Relaxed structures: ScRhNiSi3

In ScRhNiSi3, one Si atom in 24 (3-fold site) was replaced by Ga or Sn. All runs used one cell of 48 atoms, in which the atoms and the lattice relaxed.

ScRhNiSi3 (C2/m), relaxed in r2SCAN:
{"group": "C2/m", "cell": {"a": 5.518, "b": 5.519, "c": 12.021, "beta": 103.25}, "sites": [["Ni", "4i", 0.0978, 0.5, 0.1955], ["Rh", "4h", 0, 0.25, 0.5], ["Sc", "4i", 0.1456, 0, 0.2911], ["Si", "4i", 0.193, 0.5, 0.3858], ["Si", "8j", 0.1994, 0.25, 0.899]]}

ScRhNiSi3 (C2/m), relaxed in PBEsol:
{"group": "C2/m", "cell": {"a": 5.486, "b": 5.487, "c": 12.003, "beta": 103.19}, "sites": [["Ni", "4i", 0.0979, 0.5, 0.196], ["Rh", "4h", 0, 0.25, 0.5], ["Sc", "4i", 0.1461, 0, 0.2919], ["Si", "4i", 0.1928, 0.5, 0.3853], ["Si", "8j", 0.1994, 0.2498, 0.899]]}

ScRhNiSi3 (C2/m), relaxed in r2SCAN+rVV10:
{"group": "C2/m", "cell": {"a": 5.504, "b": 5.505, "c": 12.004, "beta": 103.24}, "sites": [["Ni", "4i", 0.0979, 0.5, 0.1957], ["Rh", "4h", 0, 0.25, 0.5], ["Sc", "4i", 0.1458, 0, 0.2915], ["Si", "4i", 0.1929, 0.5, 0.3856], ["Si", "8j", 0.1994, 0.25, 0.8989]]}

ScRhNiSi3 (C2/m), relaxed in HSE06:
{"group": "C2/m", "cell": {"a": 5.505, "b": 5.506, "c": 11.977, "beta": 103.28}, "sites": [["Ni", "4i", 0.0983, 0.5, 0.1955], ["Rh", "4h", 0, 0.2501, 0.5], ["Sc", "4i", 0.1458, 0, 0.2919], ["Si", "4i", 0.1936, 0.5, 0.3868], ["Si", "8j", 0.1996, 0.2505, 0.899]]}

ScRhNiSi3 (C2/m), relaxed in HSE12s:
{"group": "C2/m", "cell": {"a": 5.495, "b": 5.496, "c": 11.939, "beta": 103.29}, "sites": [["Ni", "4i", 0.0982, 0.5, 0.1954], ["Rh", "4h", 0, 0.2501, 0.5], ["Sc", "4i", 0.146, 0, 0.2922], ["Si", "4i", 0.1937, 0.5, 0.3871], ["Si", "8j", 0.1996, 0.2505, 0.8989]]}

Ga substituting for Si (3-fold site) in ScRhNiSi3 (C2/m), 1 in 24, relaxed in r2SCAN:
48
Lattice="0.001 -7.8019 -0.0004 7.8274 -0.001 0.0002 -1.9563 -1.9497 11.7181" pbc="T T T"
Ga 3.914 -5.852 1.125
Si 1.944 -7.793 1.195
Si 5.884 -7.794 1.196
Si 0.001 -5.852 1.18
Si 1.944 -3.91 1.197
Si 5.884 -3.91 1.197
Si 0.001 -1.951 1.181
Si 3.914 -1.952 1.193
Ni 1.905 -5.852 2.326
Ni 5.924 -5.852 2.326
Ni 5.878 -1.951 2.291
Ni 1.951 -1.949 2.292
Sc 0.002 -7.806 3.417
Sc 3.913 -7.805 3.414
Sc 0.001 -3.897 3.422
Sc 3.914 -3.898 3.418
Si 1.956 -5.85 4.534
Si 5.873 -5.847 4.533
Si 1.957 -1.951 4.52
Si 5.872 -1.954 4.518
Rh 1.957 -7.803 5.863
Rh 5.872 -7.804 5.854
Rh 0 -5.85 5.869
Rh 3.915 -5.85 5.857
Rh 1.957 -3.899 5.868
Rh 5.871 -3.899 5.868
Rh 0 -1.952 5.855
Rh 3.915 -1.953 5.853
Si -0.002 -7.807 7.185
Si 3.917 -7.804 7.184
Si -0.001 -3.897 7.201
Si 3.915 -3.9 7.2
Sc 1.961 -5.84 8.301
Sc 5.868 -5.849 8.309
Sc 1.958 -1.962 8.3
Sc 5.871 -1.953 8.308
Ni -0.017 -7.801 9.406
Ni 3.931 -7.802 9.405
Ni 0.003 -3.901 9.431
Ni 3.911 -3.901 9.431
Si 1.957 -7.799 10.461
Si 5.871 -7.801 10.528
Si 0.003 -5.855 10.537
Si 3.916 -5.855 10.537
Si 1.957 -3.902 10.542
Si 5.87 -3.902 10.53
Si 0.001 -1.946 10.536
Si 3.916 -1.947 10.537

Ga substituting for Si (3-fold site) in ScRhNiSi3 (C2/m), 1 in 24, relaxed in PBEsol:
48
Lattice="0.0007 -7.7568 -0.0008 7.7822 -0.0007 0.0005 -1.9447 -1.9379 11.7033" pbc="T T T"
Ga 3.891 -5.816 1.122
Si 1.933 -7.748 1.193
Si 5.852 -7.748 1.194
Si 0.001 -5.819 1.178
Si 1.933 -3.886 1.196
Si 5.851 -3.887 1.195
Si 0 -1.938 1.179
Si 3.891 -1.941 1.191
Ni 1.895 -5.818 2.328
Ni 5.888 -5.818 2.327
Ni 1.94 -1.938 2.295
Ni 5.843 -1.939 2.294
Sc 0.002 -7.762 3.422
Sc 3.891 -7.759 3.418
Sc 0.002 -3.873 3.426
Sc 3.891 -3.876 3.422
Si 1.945 -5.816 4.523
Si 5.839 -5.813 4.522
Si 1.946 -1.939 4.508
Si 5.838 -1.942 4.506
Rh 5.838 -7.758 5.847
Rh 3.892 -5.816 5.85
Rh 0 -1.941 5.848
Rh 3.892 -1.941 5.845
Rh 1.946 -7.758 5.855
Rh 0.001 -5.815 5.861
Rh 1.946 -3.876 5.86
Rh 5.837 -3.876 5.86
Si -0.002 -7.761 7.183
Si 3.894 -7.758 7.181
Si -0.001 -3.874 7.198
Si 3.893 -3.877 7.197
Sc 1.949 -5.807 8.284
Sc 5.835 -5.815 8.288
Sc 1.946 -1.949 8.279
Sc 5.837 -1.942 8.29
Ni -0.016 -7.755 9.389
Ni 3.91 -7.756 9.389
Ni 0.004 -3.878 9.413
Ni 3.889 -3.878 9.413
Si 1.947 -7.76 10.447
Si 5.838 -7.752 10.516
Si -0.004 -5.82 10.525
Si 3.897 -5.821 10.525
Si 1.947 -3.875 10.528
Si 5.837 -3.883 10.517
Si 0.006 -1.935 10.524
Si 3.886 -1.935 10.524

Ga substituting for Si (3-fold site) in ScRhNiSi3 (C2/m), 1 in 24, relaxed in r2SCAN+rVV10:
48
Lattice="0.0009 -7.7818 -0.0004 7.8071 -0.001 0.0002 -1.9513 -1.9447 11.7021" pbc="T T T"
Ga 3.904 -5.837 1.124
Si 1.94 -7.773 1.194
Si 5.869 -7.774 1.195
Si 0.001 -5.837 1.179
Si 1.94 -3.9 1.196
Si 5.868 -3.9 1.196
Si 0.001 -1.946 1.179
Si 3.904 -1.946 1.191
Ni 1.901 -5.837 2.325
Ni 5.908 -5.837 2.324
Ni 1.946 -1.944 2.291
Ni 5.863 -1.946 2.29
Sc 0.002 -7.786 3.417
Sc 3.903 -7.784 3.413
Sc 0.001 -3.886 3.422
Sc 3.904 -3.889 3.417
Si 1.951 -5.835 4.526
Si 5.858 -5.832 4.524
Si 1.952 -1.946 4.511
Si 5.857 -1.949 4.509
Rh 5.856 -7.784 5.846
Rh 3.905 -5.835 5.849
Rh 0 -1.947 5.847
Rh 3.905 -1.948 5.845
Rh 1.952 -7.783 5.855
Rh 0 -5.835 5.861
Rh 1.952 -3.889 5.86
Rh 5.856 -3.889 5.86
Si -0.002 -7.787 7.178
Si 3.907 -7.784 7.177
Si -0.001 -3.887 7.194
Si 3.905 -3.89 7.193
Sc 1.955 -5.825 8.285
Sc 5.853 -5.834 8.293
Sc 1.953 -1.956 8.285
Sc 5.855 -1.948 8.292
Ni -0.017 -7.781 9.391
Ni 3.921 -7.782 9.391
Ni 0.003 -3.891 9.416
Ni 3.901 -3.891 9.415
Si 1.953 -7.779 10.448
Si 5.856 -7.781 10.514
Si 0.003 -5.84 10.523
Si 3.905 -5.84 10.523
Si 1.952 -3.892 10.527
Si 5.855 -3.892 10.516
Si 0.001 -1.941 10.522
Si 3.905 -1.942 10.522

Ga substituting for Si (3-fold site) in ScRhNiSi3 (C2/m), 1 in 24, relaxed in HSE06:
48
Lattice="0.0007 -7.7838 0 7.8091 -0.0007 -0.0001 -1.9522 -1.9458 11.6794" pbc="T T T"
Ga 3.905 -5.839 1.117
Si 1.936 -7.775 1.191
Si 5.873 -7.775 1.193
Si 0.001 -5.84 1.175
Si 1.937 -3.9 1.195
Si 5.872 -3.901 1.195
Si 0.001 -1.946 1.175
Si 3.905 -1.948 1.189
Ni 1.896 -5.839 2.323
Ni 5.915 -5.838 2.323
Ni 1.945 -1.944 2.284
Ni 5.866 -1.945 2.284
Sc 0.003 -7.792 3.413
Sc 3.902 -7.79 3.412
Sc 0.001 -3.885 3.42
Sc 3.904 -3.887 3.418
Si 1.952 -5.836 4.531
Si 5.859 -5.833 4.531
Si 1.951 -1.946 4.515
Si 5.859 -1.95 4.513
Rh 1.952 -7.785 5.844
Rh 5.858 -7.786 5.835
Rh 0 -5.837 5.85
Rh 3.906 -5.837 5.838
Rh 1.952 -3.89 5.848
Rh 5.857 -3.89 5.849
Rh 0 -1.948 5.837
Rh 3.906 -1.948 5.833
Si -0.002 -7.789 7.15
Si 3.907 -7.786 7.148
Si -0.002 -3.888 7.167
Si 3.905 -3.892 7.166
Sc 1.957 -5.823 8.265
Sc 5.853 -5.834 8.274
Sc 1.954 -1.96 8.262
Sc 5.856 -1.949 8.271
Ni -0.021 -7.783 9.372
Ni 3.924 -7.785 9.372
Ni 0.002 -3.894 9.399
Ni 3.9 -3.894 9.4
Si 1.952 -7.78 10.417
Si 5.857 -7.782 10.493
Si 0.003 -5.842 10.504
Si 3.907 -5.842 10.505
Si 1.952 -3.893 10.508
Si 5.856 -3.892 10.495
Si 0.001 -1.943 10.501
Si 3.908 -1.943 10.503

Ga substituting for Si (3-fold site) in ScRhNiSi3 (C2/m), 1 in 24, relaxed in HSE12s:
48
Lattice="0.0006 -7.7691 0 7.7944 -0.0006 -0.0001 -1.9486 -1.9422 11.6432" pbc="T T T"
Ga 3.897 -5.827 1.116
Si 1.932 -7.761 1.19
Si 5.864 -7.761 1.191
Si 0.001 -5.829 1.171
Si 1.932 -3.893 1.193
Si 5.862 -3.893 1.193
Si 0 -1.943 1.174
Si 3.897 -1.945 1.187
Ni 1.889 -5.828 2.315
Ni 5.906 -5.827 2.315
Ni 1.941 -1.94 2.277
Ni 5.854 -1.942 2.276
Sc 0.003 -7.778 3.407
Sc 3.895 -7.775 3.407
Sc 0.002 -3.877 3.414
Sc 3.896 -3.879 3.413
Si 1.948 -5.826 4.52
Si 5.847 -5.823 4.52
Si 1.947 -1.943 4.505
Si 5.848 -1.946 4.503
Rh 1.949 -7.77 5.826
Rh 5.846 -7.771 5.817
Rh 0 -5.826 5.83
Rh 3.898 -5.826 5.82
Rh 1.948 -3.883 5.83
Rh 5.846 -3.883 5.83
Rh -0.001 -1.944 5.82
Rh 3.898 -1.944 5.815
Si -0.002 -7.774 7.124
Si 3.9 -7.771 7.123
Si -0.002 -3.882 7.141
Si 3.898 -3.884 7.14
Sc 1.952 -5.813 8.234
Sc 5.843 -5.824 8.243
Sc 1.95 -1.955 8.231
Sc 5.845 -1.945 8.241
Ni -0.02 -7.768 9.344
Ni 3.918 -7.77 9.344
Ni 0.003 -3.886 9.371
Ni 3.894 -3.886 9.372
Si 1.949 -7.766 10.381
Si 5.846 -7.769 10.459
Si 0.002 -5.831 10.47
Si 3.898 -5.831 10.471
Si 1.949 -3.886 10.473
Si 5.846 -3.885 10.461
Si 0 -1.939 10.468
Si 3.899 -1.939 10.469

Sn substituting for Si (3-fold site) in ScRhNiSi3 (C2/m), 1 in 24, relaxed in r2SCAN:
48
Lattice="0.0009 -7.8121 -0.0013 7.8671 -0.0009 0.0004 -1.966 -1.9508 11.7459" pbc="T T T"
Sn 3.934 -5.858 1.095
Si 1.878 -7.824 1.198
Si 5.992 -7.825 1.2
Si 0.001 -5.858 1.16
Si 1.878 -3.894 1.202
Si 5.991 -3.894 1.203
Si 0.001 -1.951 1.192
Si 3.934 -1.953 1.198
Ni 1.972 -1.952 2.302
Ni 5.896 -1.953 2.302
Ni 1.85 -5.861 2.354
Ni 6.019 -5.861 2.354
Sc 3.933 -7.853 3.462
Sc 0.003 -7.818 3.452
Sc 0.003 -3.899 3.457
Sc 3.932 -3.866 3.468
Si 1.963 -1.955 4.54
Si 5.906 -1.958 4.538
Si 1.965 -5.855 4.561
Si 5.904 -5.852 4.559
Rh 1.967 -7.814 5.883
Rh 5.902 -7.814 5.871
Rh 0 -5.856 5.893
Rh 3.936 -5.856 5.869
Rh 1.966 -3.903 5.894
Rh 5.902 -3.903 5.892
Rh 0 -1.955 5.873
Rh 3.935 -1.955 5.868
Si -0.003 -7.818 7.197
Si 3.938 -7.813 7.194
Si -0.004 -3.899 7.224
Si 3.938 -3.905 7.222
Sc 5.896 -5.853 8.317
Sc 1.973 -5.818 8.3
Sc 1.972 -1.992 8.299
Sc 5.896 -1.959 8.315
Ni -0.035 -7.808 9.417
Ni 3.971 -7.808 9.417
Ni 0.004 -3.904 9.459
Ni 3.931 -3.905 9.459
Si 1.968 -7.812 10.34
Si 5.901 -7.813 10.539
Si -0.017 -5.857 10.555
Si 3.953 -5.858 10.557
Si 1.968 -3.909 10.57
Si 5.901 -3.908 10.555
Si -0.018 -1.95 10.553
Si 3.953 -1.95 10.555

Sn substituting for Si (3-fold site) in ScRhNiSi3 (C2/m), 1 in 24, relaxed in PBEsol:
48
Lattice="0.0009 -7.7654 -0.0013 7.8228 -0.001 0.0006 -1.9545 -1.9392 11.7302" pbc="T T T"
Sn 3.912 -5.824 1.083
Si 1.861 -7.777 1.197
Si 5.965 -7.777 1.199
Si 0.001 -5.827 1.157
Si 1.864 -3.869 1.201
Si 5.962 -3.87 1.202
Si 0.001 -1.941 1.192
Si 3.911 -1.946 1.197
Ni 1.961 -1.939 2.307
Ni 5.863 -1.94 2.307
Ni 1.844 -5.825 2.356
Ni 5.981 -5.824 2.356
Sc 0.003 -7.773 3.458
Sc 3.911 -7.8 3.462
Sc 0.003 -3.875 3.461
Sc 3.911 -3.849 3.467
Si 1.955 -5.82 4.55
Si 5.87 -5.817 4.548
Si 1.953 -1.944 4.529
Si 5.872 -1.947 4.527
Rh 1.956 -7.767 5.875
Rh 5.869 -7.768 5.864
Rh 0 -5.82 5.884
Rh 3.914 -5.82 5.862
Rh 1.956 -3.879 5.887
Rh 5.869 -3.879 5.886
Rh 0 -1.944 5.864
Rh 3.913 -1.944 5.86
Si -0.002 -7.771 7.193
Si 3.915 -7.766 7.19
Si -0.003 -3.876 7.221
Si 3.916 -3.881 7.219
Sc 1.961 -5.785 8.28
Sc 5.864 -5.817 8.298
Sc 1.96 -1.978 8.28
Sc 5.864 -1.947 8.297
Ni -0.039 -7.763 9.398
Ni 3.952 -7.763 9.398
Ni 0.003 -3.882 9.441
Ni 3.91 -3.883 9.442
Si 1.957 -7.763 10.317
Si 5.868 -7.765 10.527
Si -0.013 -5.824 10.543
Si 3.929 -5.825 10.544
Si 5.867 -3.883 10.543
Si -0.014 -1.938 10.541
Si 3.929 -1.939 10.543
Si 1.957 -3.883 10.556

Sn substituting for Si (3-fold site) in ScRhNiSi3 (C2/m), 1 in 24, relaxed in r2SCAN+rVV10:
48
Lattice="0.0009 -7.7915 -0.0012 7.8466 -0.0009 0.0004 -1.9609 -1.9459 11.7297" pbc="T T T"
Sn 3.924 -5.843 1.093
Si 1.873 -7.804 1.197
Si 5.976 -7.804 1.198
Si 0.001 -5.843 1.158
Si 1.873 -3.883 1.201
Si 5.975 -3.884 1.202
Si 0.001 -1.947 1.191
Si 3.923 -1.949 1.197
Ni 1.967 -1.946 2.302
Ni 5.88 -1.947 2.301
Ni 1.846 -5.846 2.353
Ni 6.002 -5.845 2.353
Sc 0.003 -7.798 3.452
Sc 3.922 -7.829 3.461
Sc 0.003 -3.889 3.457
Sc 3.922 -3.858 3.465
Si 5.89 -1.953 4.529
Si 1.958 -1.95 4.531
Si 1.961 -5.84 4.552
Si 5.889 -5.837 4.55
Rh 1.962 -7.793 5.875
Rh 5.887 -7.793 5.863
Rh 0 -5.84 5.885
Rh 3.925 -5.84 5.861
Rh 1.961 -3.892 5.886
Rh 5.886 -3.893 5.884
Rh 0 -1.95 5.865
Rh 3.925 -1.95 5.86
Si -0.003 -7.797 7.19
Si 3.927 -7.792 7.187
Si -0.004 -3.889 7.217
Si 3.928 -3.894 7.214
Sc 1.968 -5.804 8.284
Sc 5.881 -5.837 8.301
Sc 1.967 -1.986 8.283
Sc 5.881 -1.953 8.299
Ni -0.035 -7.788 9.402
Ni 3.961 -7.788 9.402
Ni 0.004 -3.894 9.444
Ni 3.921 -3.895 9.444
Si 1.963 -7.79 10.325
Si 5.886 -7.792 10.524
Si -0.016 -5.842 10.541
Si 3.941 -5.843 10.542
Si 5.885 -3.897 10.54
Si -0.017 -1.945 10.539
Si 3.942 -1.946 10.541
Si 1.963 -3.898 10.555

Sn substituting for Si (3-fold site) in ScRhNiSi3 (C2/m), 1 in 24, relaxed in HSE06:
48
Lattice="0.0009 -7.7932 -0.0009 7.8458 -0.0009 0.0001 -1.961 -1.9467 11.7066" pbc="T T T"
Sn 3.924 -5.846 1.089
Si 1.871 -7.806 1.192
Si 5.974 -7.806 1.195
Si 0.002 -5.847 1.154
Si 1.873 -3.884 1.198
Si 5.972 -3.884 1.201
Si 3.924 -1.952 1.193
Si 0.001 -1.949 1.187
Ni 1.844 -5.848 2.347
Ni 6.005 -5.846 2.347
Ni 1.967 -1.945 2.293
Ni 5.882 -1.946 2.294
Sc 0.004 -7.805 3.447
Sc 3.92 -7.836 3.46
Sc 0.003 -3.886 3.455
Sc 3.92 -3.858 3.468
Si 1.958 -1.951 4.534
Si 5.89 -1.954 4.533
Si 1.961 -5.84 4.556
Si 5.888 -5.837 4.554
Rh 3.925 -5.842 5.849
Rh 3.925 -1.95 5.849
Rh 1.961 -7.794 5.863
Rh 5.886 -7.794 5.852
Rh 0 -5.842 5.873
Rh 1.961 -3.894 5.873
Rh 5.885 -3.894 5.873
Rh 0 -1.95 5.855
Si -0.002 -7.8 7.162
Si 3.926 -7.794 7.16
Si -0.003 -3.89 7.19
Si 3.926 -3.895 7.189
Sc 1.97 -5.801 8.263
Sc 5.879 -5.835 8.282
Sc 1.969 -1.988 8.261
Sc 5.88 -1.955 8.277
Ni -0.039 -7.791 9.383
Ni 3.959 -7.791 9.385
Ni 0.001 -3.899 9.428
Ni 3.919 -3.899 9.43
Si 1.96 -7.788 10.301
Si 5.883 -7.791 10.503
Si -0.012 -5.845 10.522
Si 3.943 -5.845 10.525
Si 1.961 -3.896 10.535
Si 5.883 -3.895 10.521
Si -0.014 -1.947 10.517
Si 3.944 -1.948 10.521

Sn substituting for Si (3-fold site) in ScRhNiSi3 (C2/m), 1 in 24, relaxed in HSE12s:
48
Lattice="0.0009 -7.7796 -0.0008 7.8305 -0.0009 0.0003 -1.957 -1.9434 11.6693" pbc="T T T"
Sn 3.916 -5.836 1.089
Si 1.869 -7.793 1.19
Si 5.962 -7.793 1.193
Si 0.002 -5.837 1.152
Si 1.871 -3.876 1.196
Si 5.959 -3.876 1.198
Si 0.001 -1.945 1.184
Si 3.916 -1.95 1.191
Ni 1.839 -5.837 2.338
Ni 5.994 -5.836 2.338
Ni 1.963 -1.942 2.285
Ni 5.871 -1.943 2.286
Sc 0.003 -7.792 3.44
Sc 0.003 -3.879 3.448
Sc 3.913 -7.822 3.453
Sc 3.913 -3.851 3.461
Si 1.957 -5.831 4.544
Si 5.876 -5.828 4.542
Si 1.954 -1.947 4.524
Si 5.879 -1.95 4.523
Rh 1.957 -7.781 5.845
Rh 5.875 -7.781 5.834
Rh 3.917 -5.832 5.83
Rh 0 -1.947 5.838
Rh 3.917 -1.947 5.831
Rh 0 -5.832 5.853
Rh 1.957 -3.887 5.854
Rh 5.874 -3.888 5.853
Si -0.002 -7.785 7.136
Si 3.918 -7.78 7.134
Si -0.003 -3.885 7.163
Si 3.919 -3.889 7.161
Sc 1.965 -5.792 8.233
Sc 1.964 -1.984 8.23
Sc 5.869 -1.951 8.247
Sc 5.868 -5.826 8.252
Ni -0.037 -7.778 9.356
Ni 3.951 -7.778 9.357
Ni 0.002 -3.892 9.399
Ni 3.912 -3.892 9.4
Si 1.958 -7.774 10.267
Si 5.873 -7.778 10.468
Si -0.012 -5.835 10.487
Si 3.933 -5.835 10.49
Si 1.958 -3.889 10.499
Si 5.873 -3.888 10.486
Si -0.014 -1.944 10.483
Si 3.934 -1.945 10.486
